Relaxed structures from a DFT study of an O vacancy near the interface of amorphous HfO2 on amorphous InGaZn4O7

They can include metastable forms and reference structures, such as a clean host or a free molecule. Learned potentials proposed many of the starting structures, and made any amorphous part.

A reaction's end (Ga11HHf40In11O156Zn44, charge +1), relaxed in r2SCAN:
263
Lattice="11 0 0 0 11 0 0 0 26.5684" pbc="T T T"
O 3.058 6.639 0.53
O 0.04 7.171 0.577
O 6.518 8.778 0.794
In 1.465 2.495 0.875
O 9.567 9.472 0.887
Zn 0.018 10.805 1.002
Zn 7.405 6.942 1.116
O 1.855 10.011 1.24
O 6.134 5.494 1.265
O 1.467 4.512 1.402
Zn 2.691 8.361 1.409
H 5.697 8.592 1.372
O 5.225 10.966 1.369
Zn 5.861 1.789 1.454
In 7.735 10.338 1.689
O 10.81 1.571 1.992
Zn 4.435 6.111 1.962
Zn 3.405 10.982 2.098
Zn 10.148 7.926 2.209
O 4.479 8.078 2.169
O 7.7 1.321 2.387
O 2.624 1.761 2.479
O 5.3 3.268 2.483
O 8.826 4.055 2.674
Zn 6.862 4.335 2.692
O 8.415 7.214 2.725
Ga 9.221 2.285 2.784
Zn 1.427 5.208 3.159
O 3.434 5.557 3.571
O 0.081 6.511 3.631
Zn 0.959 1.825 3.698
In 3.692 3.23 3.708
Zn 5.295 8.773 3.717
O 6.961 9.832 3.664
O 10.27 9.17 3.91
O 4.069 10.432 3.985
In 8.991 5.7 4.103
Zn 5.847 0.379 4.324
O 1.679 3.571 4.339
O 9.965 1.856 4.503
O 2.233 8.287 4.479
O 7.011 4.928 4.576
Zn 8.292 8.836 4.702
Zn 10.202 10.938 4.746
Ga 0.413 7.947 4.756
O 5.014 2.097 4.991
Ga 3.393 6.812 4.958
O 1.308 0.271 5.065
Ga 2.745 9.986 5.166
O 5.061 7.573 5.35
Zn 6.359 3.403 5.498
O 8.247 7.193 5.682
O 10.016 4.958 5.838
Zn 0.989 4.646 5.864
Zn 9.559 3.053 6.099
Zn 6.514 6.195 6.077
O 8.899 10.335 6.086
O 2.387 6.018 6.335
O 6.014 10.866 6.317
Ga 1.2 1.345 6.624
O 0.128 7.91 6.567
Zn 4.685 1.317 6.745
O 7.762 2.417 6.697
Zn 5.332 9.035 6.777
Ga 7.695 0.497 6.908
O 0.482 3 6.897
O 5.365 4.634 6.856
O 3.306 9.446 6.869
In 9.462 6.564 7.335
O 2.865 1.092 7.371
Zn 10.261 9.559 7.41
Zn 3.708 5.197 7.634
O 0.046 0.351 7.664
Zn 1.863 7.587 7.72
O 7.679 5.501 7.991
O 6.309 8.287 8.284
In 6.625 3.648 8.399
O 5.224 2.047 8.476
Ga 2.671 10.452 8.454
O 7.682 0.261 8.718
Zn 0.635 3.891 8.701
O 10.786 5.637 8.716
O 9.403 8.392 8.751
O 1.381 9.152 8.816
O 2.598 4.129 8.928
O 3.414 6.898 8.868
Zn 3.317 2.34 9.214
Ga 0.23 0.946 9.415
Zn 4.623 8.338 9.429
Zn 5.748 0.557 9.597
In 6.749 6.44 9.603
O 4.197 10.244 9.576
O 2.036 0.784 9.807
O 10.666 2.619 9.798
In 7.699 9.342 9.779
O 5.322 4.905 10.015
Zn 8.279 1.368 10.403
O 7.374 3.134 10.411
In 10.927 8.974 10.361
O 10.086 10.918 10.373
In 3.277 5.513 10.499
Ga 10.314 5.936 10.454
O 6.059 8.016 10.819
O 8.459 6.143 10.873
O 4.077 2.099 11.041
O 6.91 0.003 11.078
O 0.564 7.134 11.081
Zn 5.578 3.363 11.346
O 8.939 8.896 11.504
In 3.335 10.998 11.514
Zn 8.437 4.282 11.621
O 10.435 4.572 11.716
Zn 10.78 2.643 11.756
O 1.585 9.817 11.926
O 2.278 4.605 12.119
O 3.722 6.905 12.12
Zn 2.08 7.978 12.176
Zn 9.389 10.664 12.241
O 9.088 1.631 12.288
Zn 2.751 2.677 12.403
Zn 8.315 7.396 12.531
Ga 5.186 7.972 12.531
O 4.714 9.754 12.584
Zn 6.383 10.805 12.923
O 1.017 1.844 12.98
Zn 0.576 5.471 13.066
O 5.149 4.024 13.162
O 6.55 7.057 13.402
O 3.715 0.962 13.456
O 8.197 4.141 13.561
Zn 3.503 5.141 13.62
Zn 1.049 10.89 13.679
O 6.552 1.633 13.78
Ga 8.276 2.307 13.846
O 1.387 7.152 13.784
Zn 6.492 5.114 13.945
O 9.552 6.7 13.883
O 10.207 10.01 13.874
Zn 10.749 8.162 14.308
O 7.149 9.613 14.284
O 2.958 3.227 14.417
O 10.942 4.303 14.645
Zn 4.081 10.283 14.589
Hf 4.813 2.252 14.663
O 4.511 8.238 14.749
O 2.182 9.764 14.891
Hf 1.133 2.713 14.975
O 9.323 1.566 15.173
Hf 9.287 5.289 15.327
O 3.112 5.787 15.435
Hf 2.577 7.745 15.412
Hf 8.734 10.36 15.351
Hf 6.498 7.87 15.507
O 0.968 0.889 15.626
O 7.261 5.923 15.596
O 4.763 0.706 16.011
O 5.111 3.784 16.034
O 8.462 8.379 16.106
O 8.207 3.798 16.233
O 0.636 8.005 16.16
O 7.527 0.504 16.518
O 10.217 10.049 16.64
O 1.833 3.326 16.817
Hf 1.295 10.295 16.858
O 5.383 6.58 17.02
O 5.877 9.115 17.011
Hf 3.399 4.63 17.078
O 9.824 6.058 17.126
Hf 8.745 2.09 17.188
O 2.892 8.777 17.2
Hf 6.602 4.75 17.353
Hf 10.064 8.071 17.433
Hf 5.844 0.08 17.637
O 1.946 0.694 18.103
O 10.254 3.539 18.069
Hf 4.465 7.94 18.178
O 10.154 1.063 18.296
O 7.246 2.874 18.306
O 2.97 6.215 18.302
Hf 0.916 2.312 18.506
O 4.889 4.283 18.493
O 7.689 5.817 18.744
O 0.301 9.409 18.658
O 8.743 8.661 18.935
O 7.501 0.287 18.98
O 4.71 9.891 18.95
O 5.073 1.5 19.181
O 2.311 3.784 19.235
Hf 9.565 5.122 19.166
O 0.301 6.862 19.375
Hf 9.368 10.62 19.542
O 5.666 7.469 19.837
Hf 1.88 5.684 20.037
Hf 4.192 3.227 20.058
Hf 7.217 2.023 20.238
Hf 7.674 7.707 20.321
O 8.637 3.649 20.383
Hf 1.04 8.748 20.368
O 0.617 1.99 20.527
Hf 4.316 10.976 20.521
O 2.78 7.59 20.577
O 2.374 10.296 20.573
O 10.937 4.665 20.742
O 8.966 1.129 20.828
O 8.979 6.405 20.947
O 5.897 3.389 21.11
O 10.861 10.331 21.064
O 3.32 1.666 21.186
O 3.585 5.008 21.156
O 6.172 0.532 21.345
O 8.343 9.529 21.294
Hf 9.994 2.73 21.563
Hf 4.704 7.425 21.639
Hf 1.569 0.707 21.829
O 4.71 9.488 21.903
O 10.911 7.983 22.119
O 1.4 5.971 22.306
O 6.685 8.059 22.262
Hf 10.258 5.859 22.416
O 5.8 5.894 22.542
Hf 6.638 10.145 22.605
O 7.87 2.535 22.696
Hf 9.927 9.88 22.885
O 10.838 1.138 22.964
O 1.766 3.274 22.99
Hf 6.553 4.071 22.961
O 1.578 9.725 23.028
Hf 2.987 4.71 23.085
O 10.305 3.928 23.208
O 3.536 7.164 23.282
O 8.293 5.515 23.448
Hf 1.517 7.719 23.493
O 8.322 10.926 23.523
O 4.639 3.474 23.607
O 2.351 0.98 23.793
O 8.74 8.365 23.907
Hf 7.115 7.041 24.092
O 5.795 0.461 24.174
Hf 0.551 2.475 24.488
O 10.995 6.742 24.536
Hf 7.807 1.527 24.658
Hf 4.006 1.919 24.808
O 2.522 5.661 24.847
O 5.541 8.576 24.843
O 10.832 9.613 24.799
Zn 9.164 4.176 24.911
O 7.233 3.574 24.967
Hf 1.845 10.437 25.043
O 9.57 2.106 25.132
O 5.602 5.915 25.142
Hf 4.027 7.109 25.305
O 2.393 8.463 25.252
O 2.437 2.891 25.619
O 3.703 0.006 25.731
O 0.019 4.133 25.737
Hf 9.817 8.098 25.712
O 8.19 6.923 25.918
O 0.798 0.908 26.037
Hf 5.609 10.322 25.974
O 7.384 0.246 26.261
O 5.218 2.457 26.276
Zn 5.933 4.3 26.279
Hf 1.137 5.674 26.365

A reaction's end (Ga11HHf40In11O156Zn44, charge +1), relaxed in r2SCAN:
263
Lattice="11 0 0 0 11 0 0 0 26.5684" pbc="T T T"
H 4.286 8.708 0.169
O 3.059 6.59 0.591
O 0.017 7.147 0.566
In 1.414 2.553 0.85
O 6.61 8.906 0.914
O 9.677 9.48 0.871
Zn 0.113 10.797 1.026
Zn 7.326 7.08 1.137
O 6.161 5.52 1.322
O 1.409 4.539 1.45
Zn 2.82 8.366 1.425
O 1.854 9.969 1.399
Zn 5.889 1.769 1.454
O 5.124 10.951 1.491
In 7.929 10.431 1.595
O 10.827 1.58 2.01
Zn 4.417 6.012 1.961
Zn 3.28 0.079 2.142
Zn 10.174 7.909 2.19
O 7.772 1.393 2.29
O 2.587 1.866 2.471
O 5.37 3.224 2.571
Zn 5.476 9.165 2.604
O 8.873 4.104 2.685
Zn 6.898 4.348 2.711
Ga 9.256 2.335 2.774
O 8.419 7.265 2.774
O 4.183 7.811 2.836
Zn 1.455 5.196 3.221
O 3.449 5.427 3.602
O 0.098 6.519 3.646
O 7.026 9.95 3.582
Zn 0.953 1.857 3.715
In 3.707 3.222 3.732
O 10.254 9.183 3.904
O 3.998 10.565 3.974
In 9.017 5.716 4.121
Zn 5.782 0.273 4.389
O 1.69 3.548 4.421
O 9.943 1.871 4.509
Zn 8.218 8.733 4.512
O 7.067 4.888 4.621
Ga 3.592 7.042 4.611
O 2.179 8.368 4.559
Zn 10.153 10.942 4.732
Ga 0.394 7.965 4.768
O 5.005 2.074 5.03
O 1.278 0.311 5.081
Ga 2.744 10.041 5.157
Zn 6.351 3.372 5.487
O 8.264 7.202 5.67
O 5.054 7.411 5.665
Zn 1.036 4.708 5.912
O 10.037 4.971 5.853
Zn 9.557 3.078 6.101
Zn 6.51 6.157 6.094
O 8.879 10.371 6.089
O 2.387 6.11 6.24
O 6.008 10.858 6.367
Ga 1.18 1.366 6.635
O 0.085 7.939 6.571
O 7.765 2.424 6.716
Zn 5.361 8.993 6.739
Zn 4.673 1.312 6.772
Ga 7.691 0.507 6.929
O 0.461 3.014 6.912
O 5.342 4.521 6.874
O 3.305 9.512 6.868
In 9.456 6.583 7.328
O 2.847 1.144 7.392
Zn 10.208 9.575 7.378
Zn 3.698 5.306 7.48
Zn 1.981 7.672 7.549
O 0.068 0.333 7.685
O 7.622 5.536 7.966
O 6.345 8.351 8.335
In 6.577 3.669 8.418
O 5.231 2.031 8.498
Ga 2.67 10.474 8.457
O 7.703 0.281 8.74
Zn 0.641 3.896 8.712
O 10.69 5.583 8.723
O 9.401 8.397 8.747
O 3.48 6.916 8.832
O 1.44 9.12 8.804
O 2.604 4.163 8.873
Zn 3.313 2.373 9.206
Ga 0.233 0.94 9.431
Zn 4.636 8.368 9.442
Zn 5.747 0.56 9.624
In 6.74 6.472 9.606
O 4.197 10.263 9.583
O 2.038 0.79 9.819
O 10.676 2.613 9.808
In 7.711 9.356 9.795
O 5.343 4.908 10.018
In 10.954 8.955 10.313
Zn 8.272 1.369 10.419
O 7.37 3.135 10.4
In 3.285 5.526 10.441
O 10.103 10.889 10.374
Ga 10.29 5.928 10.461
O 6.054 8.012 10.848
O 8.437 6.134 10.873
O 4.076 2.108 11.03
O 0.558 7.119 11.057
O 6.908 10.997 11.088
Zn 5.574 3.369 11.355
O 8.944 8.877 11.496
In 3.327 10.996 11.52
Zn 8.419 4.282 11.632
O 10.421 4.566 11.72
Zn 10.774 2.641 11.768
O 1.584 9.804 11.912
O 2.29 4.602 12.069
O 3.715 6.901 12.085
Zn 2.071 7.966 12.171
Zn 9.42 10.64 12.24
O 9.086 1.612 12.282
Zn 2.745 2.677 12.393
Zn 8.305 7.397 12.545
Ga 5.17 7.958 12.567
O 4.71 9.749 12.579
Zn 6.381 10.785 12.936
O 1.018 1.836 12.972
Zn 0.569 5.456 13.066
O 5.145 4.019 13.157
O 3.707 0.952 13.448
O 6.549 7.032 13.41
O 8.184 4.116 13.558
Zn 3.49 5.134 13.598
Zn 1.05 10.879 13.687
O 6.544 1.62 13.774
O 1.391 7.127 13.772
Ga 8.273 2.284 13.851
O 9.552 6.677 13.878
O 10.214 9.984 13.872
Zn 6.484 5.093 13.97
Zn 10.752 8.135 14.32
O 7.162 9.591 14.279
O 2.954 3.221 14.396
O 10.938 4.282 14.637
Zn 4.079 10.271 14.591
Hf 4.808 2.24 14.666
O 4.52 8.215 14.716
O 2.186 9.736 14.879
Hf 1.14 2.704 14.985
O 9.316 1.533 15.17
Hf 9.286 5.273 15.34
O 3.117 5.766 15.422
Hf 2.582 7.723 15.414
Hf 8.743 10.334 15.36
Hf 6.504 7.848 15.522
O 0.982 0.869 15.607
O 7.264 5.9 15.607
O 4.767 0.689 16.008
O 5.111 3.768 16.026
O 8.467 8.354 16.112
O 8.209 3.769 16.229
O 0.645 7.959 16.155
O 7.54 0.466 16.542
O 10.244 10.015 16.623
O 1.84 3.319 16.819
Hf 1.309 10.281 16.861
O 5.375 6.561 17.02
O 5.872 9.098 17.009
Hf 3.401 4.631 17.092
O 9.825 6.035 17.13
Hf 8.745 2.07 17.202
O 2.903 8.765 17.189
Hf 6.604 4.712 17.367
Hf 10.085 8.045 17.449
Hf 5.846 0.062 17.652
O 1.943 0.694 18.091
O 10.254 3.517 18.071
Hf 4.464 7.917 18.195
O 10.15 1.036 18.304
O 7.245 2.835 18.316
O 2.973 6.207 18.309
Hf 0.912 2.304 18.523
O 4.886 4.25 18.495
O 0.322 9.39 18.649
O 7.686 5.774 18.735
O 8.755 8.648 18.934
O 7.484 0.251 19.012
O 4.715 9.876 18.957
O 5.09 1.483 19.214
Hf 9.557 5.099 19.184
O 2.309 3.779 19.255
O 0.299 6.844 19.362
Hf 9.362 10.599 19.559
O 5.667 7.437 19.84
Hf 4.189 3.218 20.085
Hf 1.866 5.669 20.072
Hf 7.203 1.972 20.281
Hf 7.674 7.712 20.34
O 8.634 3.618 20.386
Hf 1.053 8.743 20.369
O 0.615 1.982 20.533
Hf 4.332 10.957 20.541
O 2.778 7.575 20.575
O 2.378 10.292 20.555
O 10.934 4.659 20.757
O 8.967 1.101 20.851
O 8.971 6.389 20.951
O 5.9 3.381 21.122
O 10.865 10.321 21.064
O 3.318 1.652 21.189
O 3.608 5.026 21.178
O 8.347 9.501 21.306
O 6.16 0.494 21.425
Hf 9.992 2.716 21.578
Hf 4.696 7.369 21.651
Hf 1.57 0.687 21.832
O 4.688 9.441 21.892
O 10.927 7.977 22.103
O 6.685 8.001 22.231
O 1.419 5.963 22.31
Hf 10.252 5.863 22.44
O 7.875 2.51 22.706
O 5.742 5.863 22.657
Hf 6.532 10.075 22.733
Hf 9.863 9.858 22.854
O 10.839 1.146 22.961
O 1.786 3.319 23.01
Hf 6.561 4.045 22.974
O 1.634 9.725 23.012
Hf 3.027 4.732 23.139
O 10.314 3.921 23.219
O 3.554 7.271 23.323
O 8.284 5.481 23.455
Hf 1.525 7.718 23.485
O 4.651 3.459 23.642
O 8.264 10.876 23.568
O 2.342 1.009 23.792
O 8.771 8.296 23.855
Hf 7.11 7.035 24.113
O 5.734 0.491 24.232
Hf 0.57 2.485 24.475
O 10.982 6.714 24.517
O 5.737 8.701 24.649
Hf 7.789 1.509 24.669
O 10.798 9.629 24.748
Hf 4.034 1.893 24.855
Zn 9.164 4.144 24.919
O 2.545 5.729 24.863
O 7.201 3.569 24.984
Hf 1.821 10.444 25.007
O 9.559 2.1 25.133
O 5.586 6.053 25.278
O 2.247 8.45 25.28
Hf 4.02 7.264 25.382
O 2.43 2.902 25.622
Hf 9.839 8.081 25.674
O 3.664 -0.001 25.759
O 0.037 4.116 25.763
O 8.18 6.974 25.946
O 0.806 0.898 26.051
Hf 5.552 10.218 26.067
O 7.294 0.309 26.299
Zn 5.913 4.355 26.286
O 5.162 2.525 26.357
Hf 1.157 5.684 26.378

A reaction's end (Ga11HHf40In11O156Zn44, charge +1), relaxed in r2SCAN:
263
Lattice="11 0 0 0 11 0 0 0 26.5684" pbc="T T T"
H 3.182 10.708 0.191
O 0.027 7.149 0.548
O 3.12 6.806 0.586
O 9.735 9.47 0.841
In 1.512 2.533 0.864
O 6.572 8.885 0.946
Zn 0.174 10.808 1.014
Zn 7.331 7.043 1.146
O 6.138 5.506 1.255
O 1.55 4.555 1.396
O 2.005 10.04 1.371
Zn 5.901 1.739 1.512
O 5.095 10.919 1.46
In 8.019 10.374 1.67
Zn 2.693 8.343 1.807
O 10.874 1.604 1.944
Zn 4.44 6.024 1.978
O 7.796 1.379 2.22
Zn 10.177 7.897 2.205
Zn 3.341 0.117 2.391
O 2.628 1.884 2.51
O 5.336 3.252 2.489
O 8.867 4.112 2.626
Ga 9.274 2.346 2.725
Zn 6.891 4.34 2.689
O 8.422 7.253 2.725
Zn 5.523 9.148 2.746
O 4.235 7.797 2.87
Zn 1.457 5.193 3.202
O 3.458 5.438 3.58
O 0.114 6.54 3.589
O 7.074 9.969 3.606
Zn 0.95 1.891 3.727
In 3.747 3.266 3.787
O 10.268 9.192 3.88
In 9.013 5.725 4.1
O 4.101 10.498 4.064
Zn 5.875 0.32 4.446
O 1.684 3.587 4.389
O 2.195 8.379 4.439
O 9.963 1.883 4.455
O 7.059 4.909 4.576
Ga 3.584 6.985 4.701
Ga 0.411 7.968 4.749
Zn 8.272 8.826 4.662
Zn 10.204 10.957 4.726
O 5.069 2.088 5.014
O 1.316 0.31 5.062
Ga 2.757 10.013 5.195
Zn 6.426 3.385 5.51
O 8.291 7.205 5.66
O 5.093 7.422 5.651
O 10.063 4.991 5.824
Zn 1.057 4.731 5.897
Zn 9.601 3.088 6.083
Zn 6.534 6.16 6.099
O 8.917 10.354 6.077
O 2.445 6.135 6.202
O 6.044 10.866 6.399
Ga 1.22 1.377 6.625
O 0.142 7.942 6.556
O 7.816 2.429 6.712
Zn 5.391 8.998 6.728
Zn 4.713 1.35 6.776
Ga 7.742 0.517 6.929
O 0.503 3.032 6.893
O 5.368 4.522 6.868
O 3.297 9.444 6.886
In 9.486 6.587 7.32
O 2.886 1.109 7.369
Zn 10.283 9.578 7.385
Zn 3.721 5.295 7.493
Zn 2.011 7.694 7.567
O 0.075 0.367 7.667
O 7.654 5.542 7.947
O 6.375 8.356 8.322
In 6.619 3.669 8.417
O 5.245 2.045 8.517
Ga 2.688 10.481 8.462
O 7.741 0.295 8.74
Zn 0.66 3.906 8.697
O 10.731 5.604 8.719
O 9.436 8.412 8.741
O 3.481 6.927 8.83
O 1.43 9.152 8.811
O 2.625 4.173 8.869
Zn 3.336 2.386 9.208
Ga 0.249 0.962 9.416
Zn 4.656 8.378 9.402
Zn 5.779 0.548 9.598
In 6.752 6.478 9.578
O 4.213 10.27 9.588
O 2.057 0.816 9.81
O 10.689 2.635 9.807
In 7.739 9.365 9.773
O 5.35 4.93 10.033
In 10.956 8.973 10.319
Zn 8.293 1.393 10.401
O 7.38 3.151 10.422
In 3.294 5.537 10.44
Ga 10.307 5.944 10.45
O 10.129 10.919 10.383
O 6.066 8.031 10.827
O 8.451 6.16 10.863
O 6.933 0.011 11.085
O 4.066 2.139 11.055
O 0.565 7.137 11.076
Zn 5.578 3.387 11.349
In 3.344 0.028 11.509
O 8.958 8.904 11.5
Zn 8.431 4.306 11.619
O 10.426 4.588 11.726
Zn 10.784 2.661 11.758
O 1.604 9.837 11.934
O 2.284 4.635 12.086
O 3.722 6.908 12.12
Zn 2.085 7.99 12.148
Zn 9.411 10.671 12.228
O 9.096 1.641 12.282
Zn 2.736 2.713 12.395
Zn 8.299 7.41 12.507
Ga 5.182 7.989 12.503
O 4.711 9.772 12.593
Zn 6.385 10.814 12.917
O 1.013 1.869 13.003
Zn 0.596 5.486 13.04
O 5.149 4.041 13.173
O 6.536 7.08 13.402
O 3.702 0.983 13.467
O 8.194 4.156 13.564
Zn 3.503 5.182 13.595
Zn 1.055 10.917 13.665
O 6.541 1.644 13.775
Ga 8.264 2.317 13.821
O 1.378 7.177 13.764
Zn 6.489 5.137 13.939
O 9.527 6.723 13.876
O 10.21 10.037 13.884
Zn 10.734 8.179 14.275
O 7.139 9.629 14.295
O 2.958 3.266 14.408
O 10.95 4.33 14.647
Zn 4.078 10.307 14.585
Hf 4.805 2.277 14.655
O 4.498 8.267 14.767
O 2.168 9.815 14.909
Hf 1.144 2.749 14.988
O 9.291 1.574 15.162
Hf 9.28 5.305 15.305
Hf 8.729 10.379 15.349
O 3.096 5.821 15.438
Hf 2.56 7.779 15.384
Hf 6.497 7.888 15.484
O 7.25 5.94 15.594
O 0.93 0.942 15.674
O 4.765 0.726 16.012
O 5.101 3.803 16.043
O 0.613 8.032 16.134
O 8.453 8.392 16.102
O 8.2 3.82 16.235
O 7.534 0.505 16.55
O 10.188 10.073 16.666
O 1.855 3.364 16.838
Hf 1.269 10.309 16.857
O 5.354 6.554 17.016
O 5.877 9.111 17.011
Hf 3.409 4.686 17.085
O 9.806 6.059 17.115
Hf 8.751 2.113 17.167
O 2.872 8.762 17.199
Hf 6.595 4.751 17.343
Hf 10.051 8.067 17.416
Hf 5.833 0.081 17.631
O 1.928 0.696 18.12
O 10.25 3.55 18.069
Hf 4.463 7.944 18.149
O 10.122 1.076 18.32
O 7.239 2.847 18.296
O 2.977 6.229 18.387
Hf 0.911 2.321 18.503
O 4.887 4.284 18.503
O 0.303 9.373 18.639
O 7.675 5.819 18.748
O 4.689 9.886 18.941
O 7.45 0.233 19.017
O 8.742 8.625 18.951
O 5.081 1.492 19.19
Hf 9.557 5.132 19.164
O 2.283 3.777 19.284
O 0.26 6.802 19.367
Hf 9.332 10.608 19.517
O 5.62 7.458 19.845
Hf 4.188 3.231 20.059
Hf 1.836 5.655 20.085
Hf 7.188 1.99 20.223
Hf 7.639 7.684 20.321
O 8.609 3.618 20.386
Hf 1.004 8.749 20.375
O 0.575 1.984 20.531
O 2.345 10.299 20.542
Hf 4.295 10.961 20.513
O 2.666 7.55 20.748
O 10.884 4.645 20.766
O 8.931 1.092 20.85
O 8.908 6.366 20.984
O 10.797 10.306 21.032
O 3.295 1.667 21.128
O 5.889 3.35 21.134
O 3.581 4.982 21.209
O 8.278 9.491 21.302
O 6.124 0.527 21.393
Hf 9.948 2.708 21.566
Hf 4.684 7.362 21.653
Hf 1.567 0.72 21.795
O 4.657 9.45 21.895
O 10.877 7.893 22.063
O 6.623 8.043 22.309
O 1.368 5.828 22.36
Hf 10.201 5.826 22.445
O 5.837 5.85 22.53
Hf 6.55 10.12 22.642
O 7.887 2.507 22.737
Hf 9.85 9.819 22.83
O 1.475 9.646 22.891
O 10.89 1.074 23.025
O 1.783 3.134 23.01
Hf 6.555 4.033 22.977
Hf 2.959 4.63 23.128
O 10.303 3.873 23.235
O 3.542 7.067 23.301
Hf 1.528 7.639 23.384
O 8.291 5.455 23.511
O 8.267 10.879 23.537
O 4.642 3.417 23.628
O 2.603 0.769 23.68
O 8.748 8.276 23.853
Hf 7.093 7.005 24.108
O 5.707 0.385 24.267
Hf 0.51 2.466 24.52
O 0.007 6.719 24.5
Hf 7.803 1.494 24.676
O 10.764 9.609 24.731
Hf 4.066 1.852 24.776
Hf 1.729 10.358 24.826
Zn 9.141 4.146 24.948
O 2.572 5.574 24.925
O 5.548 8.538 24.928
O 7.197 3.522 24.998
O 5.572 5.873 25.142
O 2.331 8.44 25.132
O 9.55 2.084 25.184
Hf 4.017 7.103 25.334
O 2.441 2.786 25.57
Hf 9.826 8.063 25.678
O 0.021 4.125 25.769
O 8.155 6.975 25.938
O 3.607 10.825 25.872
O 0.851 0.835 25.966
Hf 5.699 10.214 26.149
O 7.417 0.202 26.269
O 5.206 2.357 26.312
Zn 5.909 4.253 26.316
Hf 1.147 5.678 26.378
